Relaxed structures: LaIr2B2N

In LaIr2B2N, every Ir atom was replaced by Mo, Rh or Sb. Each began in the structure of LaIr2B2N, and the atoms and the lattice relaxed within its symmetry.

LaIr2B2N (I4/mmm), relaxed in LAK (VASP):
{"group": "I4/mmm", "cell": {"a": 3.931, "c": 10.155}, "sites": [["B", "4e", 0, 0, 0.3539], ["Ir", "4d", 0, 0.5, 0.25], ["La", "2a", 0, 0, 0], ["N", "2b", 0, 0, 0.5]]}

LaIr2B2N (I4/mmm), relaxed in r2SCAN-L (VASP):
{"group": "I4/mmm", "cell": {"a": 3.919, "c": 10.115}, "sites": [["B", "4e", 0, 0, 0.3543], ["Ir", "4d", 0, 0.5, 0.25], ["La", "2a", 0, 0, 0], ["N", "2b", 0, 0, 0.5]]}

LaMo2B2N (I4/mmm), relaxed in PBEsol (our DFT code):
{"group": "I4/mmm", "cell": {"a": 3.671, "c": 11.834}, "sites": [["B", "4e", 0, 0, 0.3789], ["La", "2a", 0, 0, 0], ["Mo", "4d", 0, 0.5, 0.25], ["N", "2b", 0, 0, 0.5]]}

LaMo2B2N (I4/mmm), relaxed in LAK (VASP):
{"group": "I4/mmm", "cell": {"a": 3.756, "c": 11.979}, "sites": [["B", "4e", 0, 0, 0.3804], ["La", "2a", 0, 0, 0], ["Mo", "4d", 0, 0.5, 0.25], ["N", "2b", 0, 0, 0.5]]}

LaMo2B2N (I4/mmm), relaxed in r2SCAN-L (VASP):
{"group": "I4/mmm", "cell": {"a": 3.715, "c": 11.907}, "sites": [["B", "4e", 0, 0, 0.3795], ["La", "2a", 0, 0, 0], ["Mo", "4d", 0, 0.5, 0.25], ["N", "2b", 0, 0, 0.5]]}

LaRh2B2N (I4/mmm), relaxed in LAK (VASP):
{"group": "I4/mmm", "cell": {"a": 3.96, "c": 9.966}, "sites": [["B", "4e", 0, 0, 0.3537], ["La", "2a", 0, 0, 0], ["N", "2b", 0, 0, 0.5], ["Rh", "4d", 0, 0.5, 0.25]]}

LaRh2B2N (I4/mmm), relaxed in r2SCAN-L (VASP):
{"group": "I4/mmm", "cell": {"a": 3.918, "c": 9.95}, "sites": [["B", "4e", 0, 0, 0.3537], ["La", "2a", 0, 0, 0], ["N", "2b", 0, 0, 0.5], ["Rh", "4d", 0, 0.5, 0.25]]}

LaSb2B2N (I4/mmm), unstable to distortion according to a learned potential, relaxed in PBEsol (our DFT code):
{"group": "I4/mmm", "cell": {"a": 4.931, "c": 8.826}, "sites": [["B", "4e", 0, 0, 0.3455], ["La", "2a", 0, 0, 0], ["N", "2b", 0, 0, 0.5], ["Sb", "4d", 0, 0.5, 0.25]]}

LaSb2B2N (I4/mmm), unstable to distortion according to a learned potential, relaxed in LAK (VASP):
{"group": "I4/mmm", "cell": {"a": 5.099, "c": 8.931}, "sites": [["B", "4e", 0, 0, 0.3483], ["La", "2a", 0, 0, 0], ["N", "2b", 0, 0, 0.5], ["Sb", "4d", 0, 0.5, 0.25]]}

LaSb2B2N (I4/mmm), unstable to distortion according to a learned potential, relaxed in r2SCAN-L (VASP):
{"group": "I4/mmm", "cell": {"a": 5.036, "c": 8.833}, "sites": [["B", "4e", 0, 0, 0.3466], ["La", "2a", 0, 0, 0], ["N", "2b", 0, 0, 0.5], ["Sb", "4d", 0, 0.5, 0.25]]}
